Relaxed structures from a DFT study of HI adsorbed on N-terminated ε-TaN(10-11)

They can include metastable forms and reference structures, such as a clean host or a free molecule. Learned potentials proposed many of the starting structures, and made any amorphous part.

A slab (HIN48Ta48), relaxed in rev-vdW-DF2 with the first 56 atoms held:
98
Lattice="10.7408 0 0 0 10.4199 0 0 0 25" pbc="T T F"
N 3.712 1.023 6
N 9.083 3.628 6
N 3.712 6.233 6
N 9.083 8.838 6
Ta 5.541 0 6.553
Ta 0.17 2.605 6.553
Ta 5.541 5.21 6.553
Ta 0.17 7.815 6.553
Ta 2.224 0 6.961
N 7.594 0.559 6.961
Ta 7.594 2.605 6.961
N 2.224 3.164 6.961
Ta 2.224 5.21 6.961
N 7.594 5.769 6.961
Ta 7.594 7.815 6.961
N 2.224 8.374 6.961
Ta 9.648 0 7.369
Ta 4.277 2.605 7.369
Ta 9.648 5.21 7.369
Ta 4.277 7.815 7.369
N 0.735 1.023 7.922
N 6.106 3.628 7.922
N 0.735 6.233 7.922
N 6.106 8.838 7.922
N 5.292 1.023 8.447
N 10.662 3.628 8.447
N 5.292 6.233 8.447
N 10.662 8.838 8.447
Ta 7.12 0 9
Ta 1.75 2.605 9
Ta 7.12 5.21 9
Ta 1.75 7.815 9
Ta 3.803 0 9.408
N 9.174 0.559 9.408
Ta 9.174 2.605 9.408
N 3.803 3.164 9.408
Ta 3.803 5.21 9.408
N 9.174 5.769 9.408
Ta 9.174 7.815 9.408
N 3.803 8.374 9.408
Ta 0.486 0 9.816
Ta 5.857 2.605 9.816
Ta 0.486 5.21 9.816
Ta 5.857 7.815 9.816
N 2.315 1.023 10.369
N 7.685 3.628 10.369
N 2.315 6.233 10.369
N 7.685 8.838 10.369
N 6.872 1.023 10.894
N 1.501 3.628 10.894
N 6.872 6.233 10.894
N 1.501 8.838 10.894
Ta 8.7 0 11.447
Ta 3.33 2.605 11.447
Ta 8.7 5.21 11.447
Ta 3.33 7.815 11.447
Ta 0.016 7.804 11.846
Ta 5.391 10.404 11.849
N 0.008 0.551 11.854
Ta 0.023 2.592 11.854
N 5.375 3.156 11.853
Ta 5.384 5.2 11.857
N 0.017 5.763 11.862
N 5.384 8.366 11.853
Ta 7.433 2.602 12.268
Ta 2.073 5.213 12.273
Ta 7.439 7.812 12.262
Ta 2.062 10.415 12.268
N 3.901 1.017 12.79
N 9.275 3.627 12.797
N 3.9 6.248 12.79
N 9.273 8.837 12.792
N 8.413 1.001 13.337
N 8.414 6.208 13.332
N 3.044 8.815 13.331
N 3.045 3.592 13.363
Ta 10.343 0.02 13.935
Ta 4.979 2.612 13.922
Ta 10.36 5.239 13.942
Ta 4.984 7.823 13.925
N 1.634 0.572 14.33
Ta 1.476 2.58 14.289
N 7.008 3.193 14.326
Ta 6.869 5.203 14.267
N 1.619 5.831 14.301
Ta 1.484 7.829 14.265
N 7.003 8.404 14.314
Ta 6.861 10.413 14.266
Ta 3.734 0.015 14.586
Ta 9.102 2.638 14.592
Ta 3.73 5.211 14.625
Ta 9.095 7.847 14.593
N 5.388 6.188 15.143
N 5.369 0.979 15.161
N 10.717 3.602 15.166
N 10.731 8.801 15.161
I 3.078 3.634 16.862
H 1.741 4.353 17.746

A slab (HIN48Ta48), relaxed in rev-vdW-DF2 with the first 56 atoms held:
98
Lattice="10.7408 0 0 0 10.4199 0 0 0 25" pbc="T T F"
N 3.712 1.023 6
N 9.083 3.628 6
N 3.712 6.233 6
N 9.083 8.838 6
Ta 5.541 0 6.553
Ta 0.17 2.605 6.553
Ta 5.541 5.21 6.553
Ta 0.17 7.815 6.553
Ta 2.224 0 6.961
N 7.594 0.559 6.961
Ta 7.594 2.605 6.961
N 2.224 3.164 6.961
Ta 2.224 5.21 6.961
N 7.594 5.769 6.961
Ta 7.594 7.815 6.961
N 2.224 8.374 6.961
Ta 9.648 0 7.369
Ta 4.277 2.605 7.369
Ta 9.648 5.21 7.369
Ta 4.277 7.815 7.369
N 0.735 1.023 7.922
N 6.106 3.628 7.922
N 0.735 6.233 7.922
N 6.106 8.838 7.922
N 5.292 1.023 8.447
N 10.662 3.628 8.447
N 5.292 6.233 8.447
N 10.662 8.838 8.447
Ta 7.12 0 9
Ta 1.75 2.605 9
Ta 7.12 5.21 9
Ta 1.75 7.815 9
Ta 3.803 0 9.408
N 9.174 0.559 9.408
Ta 9.174 2.605 9.408
N 3.803 3.164 9.408
Ta 3.803 5.21 9.408
N 9.174 5.769 9.408
Ta 9.174 7.815 9.408
N 3.803 8.374 9.408
Ta 0.486 0 9.816
Ta 5.857 2.605 9.816
Ta 0.486 5.21 9.816
Ta 5.857 7.815 9.816
N 2.315 1.023 10.369
N 7.685 3.628 10.369
N 2.315 6.233 10.369
N 7.685 8.838 10.369
N 6.872 1.023 10.894
N 1.501 3.628 10.894
N 6.872 6.233 10.894
N 1.501 8.838 10.894
Ta 8.7 0 11.447
Ta 3.33 2.605 11.447
Ta 8.7 5.21 11.447
Ta 3.33 7.815 11.447
Ta 0.021 2.589 11.848
Ta 5.387 10.409 11.845
N 0.013 0.551 11.853
N 5.379 3.156 11.854
Ta 5.393 5.197 11.854
N 0.005 5.761 11.853
Ta 0.014 7.805 11.857
N 5.387 8.368 11.862
Ta 7.432 2.6 12.268
Ta 2.062 5.207 12.268
Ta 7.443 7.818 12.273
Ta 2.068 10.417 12.262
N 3.902 1.022 12.792
N 9.272 3.622 12.79
N 3.904 6.232 12.797
N 9.27 8.852 12.79
N 8.415 1 13.331
N 3.043 3.606 13.337
N 3.043 8.813 13.332
N 8.416 6.197 13.364
Ta 10.354 0.008 13.925
Ta 4.973 2.625 13.935
Ta 10.35 5.217 13.921
Ta 4.989 7.844 13.941
Ta 6.854 0.014 14.265
N 1.633 0.59 14.314
Ta 1.49 2.599 14.266
N 7.004 3.177 14.331
Ta 6.845 5.185 14.289
N 1.638 5.798 14.326
Ta 1.499 7.808 14.267
N 6.99 8.437 14.301
Ta 3.724 0.032 14.593
Ta 9.104 2.62 14.586
Ta 3.731 5.243 14.592
Ta 9.101 7.816 14.624
N 0.018 8.793 15.143
N 5.361 0.986 15.162
N 10.739 3.584 15.161
N 5.346 6.207 15.167
I 8.453 6.236 16.863
H 7.112 6.945 17.746

A slab (HIN48Ta48), relaxed in rev-vdW-DF2 with the first 56 atoms held:
98
Lattice="10.7408 0 0 0 10.4199 0 0 0 25" pbc="T T F"
N 3.712 1.023 6
N 9.083 3.628 6
N 3.712 6.233 6
N 9.083 8.838 6
Ta 5.541 0 6.553
Ta 0.17 2.605 6.553
Ta 5.541 5.21 6.553
Ta 0.17 7.815 6.553
Ta 2.224 0 6.961
N 7.594 0.559 6.961
Ta 7.594 2.605 6.961
N 2.224 3.164 6.961
Ta 2.224 5.21 6.961
N 7.594 5.769 6.961
Ta 7.594 7.815 6.961
N 2.224 8.374 6.961
Ta 9.648 0 7.369
Ta 4.277 2.605 7.369
Ta 9.648 5.21 7.369
Ta 4.277 7.815 7.369
N 0.735 1.023 7.922
N 6.106 3.628 7.922
N 0.735 6.233 7.922
N 6.106 8.838 7.922
N 5.292 1.023 8.447
N 10.662 3.628 8.447
N 5.292 6.233 8.447
N 10.662 8.838 8.447
Ta 7.12 0 9
Ta 1.75 2.605 9
Ta 7.12 5.21 9
Ta 1.75 7.815 9
Ta 3.803 0 9.408
N 9.174 0.559 9.408
Ta 9.174 2.605 9.408
N 3.803 3.164 9.408
Ta 3.803 5.21 9.408
N 9.174 5.769 9.408
Ta 9.174 7.815 9.408
N 3.803 8.374 9.408
Ta 0.486 0 9.816
Ta 5.857 2.605 9.816
Ta 0.486 5.21 9.816
Ta 5.857 7.815 9.816
N 2.315 1.023 10.369
N 7.685 3.628 10.369
N 2.315 6.233 10.369
N 7.685 8.838 10.369
N 6.872 1.023 10.894
N 1.501 3.628 10.894
N 6.872 6.233 10.894
N 1.501 8.838 10.894
Ta 8.7 0 11.447
Ta 3.33 2.605 11.447
Ta 8.7 5.21 11.447
Ta 3.33 7.815 11.447
Ta 0.016 2.594 11.846
Ta 5.391 5.194 11.848
N 0.017 0.553 11.862
N 5.384 3.156 11.853
N 0.008 5.761 11.854
Ta 0.023 7.802 11.855
N 5.375 8.366 11.853
Ta 5.384 10.41 11.857
Ta 2.073 0.004 12.273
Ta 7.438 2.602 12.262
Ta 2.062 5.205 12.268
Ta 7.433 7.812 12.268
N 3.9 1.038 12.79
N 9.272 3.627 12.792
N 3.901 6.227 12.79
N 9.275 8.837 12.797
N 8.414 0.999 13.332
N 3.044 3.605 13.331
N 8.413 6.211 13.337
N 3.045 8.802 13.364
Ta 10.36 0.029 13.942
Ta 4.984 2.613 13.925
Ta 10.343 5.23 13.935
Ta 4.979 7.822 13.922
N 1.619 0.622 14.301
Ta 1.484 2.619 14.265
N 7.003 3.194 14.314
Ta 6.861 5.203 14.266
N 1.634 5.782 14.331
Ta 1.476 7.79 14.289
N 7.009 8.403 14.326
Ta 6.869 10.413 14.267
Ta 3.73 0.001 14.624
Ta 9.095 2.637 14.593
Ta 3.734 5.225 14.586
Ta 9.102 7.848 14.592
N 5.388 0.978 15.143
N 10.732 3.591 15.162
N 5.369 6.189 15.161
N 10.716 8.812 15.167
I 3.075 8.843 16.861
H 1.734 9.559 17.737

A slab (HIN48Ta48), relaxed in rev-vdW-DF2 with the first 56 atoms held:
98
Lattice="10.7408 0 0 0 10.4199 0 0 0 25" pbc="T T F"
N 3.712 1.023 6
N 9.083 3.628 6
N 3.712 6.233 6
N 9.083 8.838 6
Ta 5.541 0 6.553
Ta 0.17 2.605 6.553
Ta 5.541 5.21 6.553
Ta 0.17 7.815 6.553
Ta 2.224 0 6.961
N 7.594 0.559 6.961
Ta 7.594 2.605 6.961
N 2.224 3.164 6.961
Ta 2.224 5.21 6.961
N 7.594 5.769 6.961
Ta 7.594 7.815 6.961
N 2.224 8.374 6.961
Ta 9.648 0 7.369
Ta 4.277 2.605 7.369
Ta 9.648 5.21 7.369
Ta 4.277 7.815 7.369
N 0.735 1.023 7.922
N 6.106 3.628 7.922
N 0.735 6.233 7.922
N 6.106 8.838 7.922
N 5.292 1.023 8.447
N 10.662 3.628 8.447
N 5.292 6.233 8.447
N 10.662 8.838 8.447
Ta 7.12 0 9
Ta 1.75 2.605 9
Ta 7.12 5.21 9
Ta 1.75 7.815 9
Ta 3.803 0 9.408
N 9.174 0.559 9.408
Ta 9.174 2.605 9.408
N 3.803 3.164 9.408
Ta 3.803 5.21 9.408
N 9.174 5.769 9.408
Ta 9.174 7.815 9.408
N 3.803 8.374 9.408
Ta 0.486 0 9.816
Ta 5.857 2.605 9.816
Ta 0.486 5.21 9.816
Ta 5.857 7.815 9.816
N 2.315 1.023 10.369
N 7.685 3.628 10.369
N 2.315 6.233 10.369
N 7.685 8.838 10.369
N 6.872 1.023 10.894
N 1.501 3.628 10.894
N 6.872 6.233 10.894
N 1.501 8.838 10.894
Ta 8.7 0 11.447
Ta 3.33 2.605 11.447
Ta 8.7 5.21 11.447
Ta 3.33 7.815 11.447
N 0.006 0.55 11.843
Ta 5.385 5.202 11.845
Ta 0.022 7.796 11.846
Ta 0.014 2.596 11.855
N 5.39 3.161 11.857
N 0.012 5.759 11.856
N 5.38 8.372 11.86
Ta 5.398 10.416 11.874
Ta 2.062 0 12.264
Ta 7.442 2.605 12.275
Ta 2.065 5.211 12.265
Ta 7.435 7.811 12.267
N 3.904 1.032 12.816
N 9.271 3.64 12.791
N 3.904 6.235 12.796
N 9.275 8.826 12.784
N 3.038 3.613 13.322
N 8.412 6.21 13.324
N 3.041 8.817 13.336
N 8.435 0.98 13.374
Ta 4.957 2.679 13.907
Ta 10.349 5.213 13.932
Ta 4.98 7.833 13.938
Ta 10.355 10.409 13.9
N 1.622 0.565 14.329
Ta 1.506 2.59 14.261
N 6.978 3.223 14.298
Ta 6.869 5.22 14.273
N 1.631 5.793 14.322
Ta 1.498 7.802 14.27
N 7.012 8.386 14.327
Ta 6.897 10.382 14.31
Ta 3.67 0.023 14.579
Ta 9.097 2.626 14.64
Ta 3.729 5.239 14.596
Ta 9.108 7.824 14.586
N 0.007 8.793 15.149
N 0.022 3.562 15.153
N 5.368 6.196 15.16
N 5.344 1.031 15.266
H 5.478 1.361 16.23
I 8.348 0.92 16.821
